Relaxed structures: CuIrSnSe4

In CuIrSnSe4, every Ir atom was replaced by Al or Cr. Each began in the structure of CuIrSnSe4, and the atoms and the lattice relaxed within its symmetry.

CuIrSnSe4 (Imma), relaxed in PBEsol (GPAW):
{"group": "Imma", "cell": {"a": 7.488, "b": 7.575, "c": 10.59}, "sites": [["Cu", "4e", 0, 0.25, 0.6228], ["Ir", "4a", 0, 0, 0], ["Se", "8h", 0, 0.0036, 0.7655], ["Se", "8i", 0.2199, 0.25, 0.9989], ["Sn", "4c", 0.25, 0.25, 0.25]]}

CuCrSnSe4 (Imma), spin-polarized, relaxed in r2SCAN (VASP):
{"group": "Imma", "cell": {"a": 7.539, "b": 7.667, "c": 10.705}, "sites": [["Cr", "4d", 0.25, 0.25, 0.75], ["Cu", "4e", 0, 0.25, 0.3667], ["Se", "8h", 0, 0.0214, 0.7491], ["Se", "8i", 0.2477, 0.25, 0.5108], ["Sn", "4a", 0, 0, 0]]}

CuCrSnSe4 (Imma), spin-polarized, relaxed in PBEsol (GPAW):
{"group": "Imma", "cell": {"a": 7.447, "b": 7.583, "c": 10.64}, "sites": [["Cr", "4d", 0.25, 0.25, 0.75], ["Cu", "4e", 0, 0.25, 0.1331], ["Se", "8h", 0, 0.0234, 0.7525], ["Se", "8i", 0.2434, 0.25, 0.9858], ["Sn", "4b", 0, 0, 0.5]]}

CuAlSnSe4 (Imma), held on the lattice of CuIrSnSe4, relaxed in r2SCAN (VASP):
{"group": "Imma", "cell": {"a": 7.571, "b": 7.605, "c": 10.654}, "sites": [["Al", "4a", 0, 0, 0], ["Cu", "4e", 0, 0.25, 0.6181], ["Se", "8h", 0, 0.0015, 0.7592], ["Se", "8i", 0.23, 0.25, 0.9993], ["Sn", "4c", 0.25, 0.25, 0.25]]}

CuAlSnSe4 (Imma), held on the lattice of CuIrSnSe4, relaxed in PBEsol (GPAW):
{"group": "Imma", "cell": {"a": 7.489, "b": 7.574, "c": 10.589}, "sites": [["Al", "4a", 0, 0, 0], ["Cu", "4e", 0, 0.25, 0.6187], ["Se", "8h", 0, 0.0033, 0.759], ["Se", "8i", 0.2306, 0.25, 0.9983], ["Sn", "4c", 0.25, 0.25, 0.25]]}
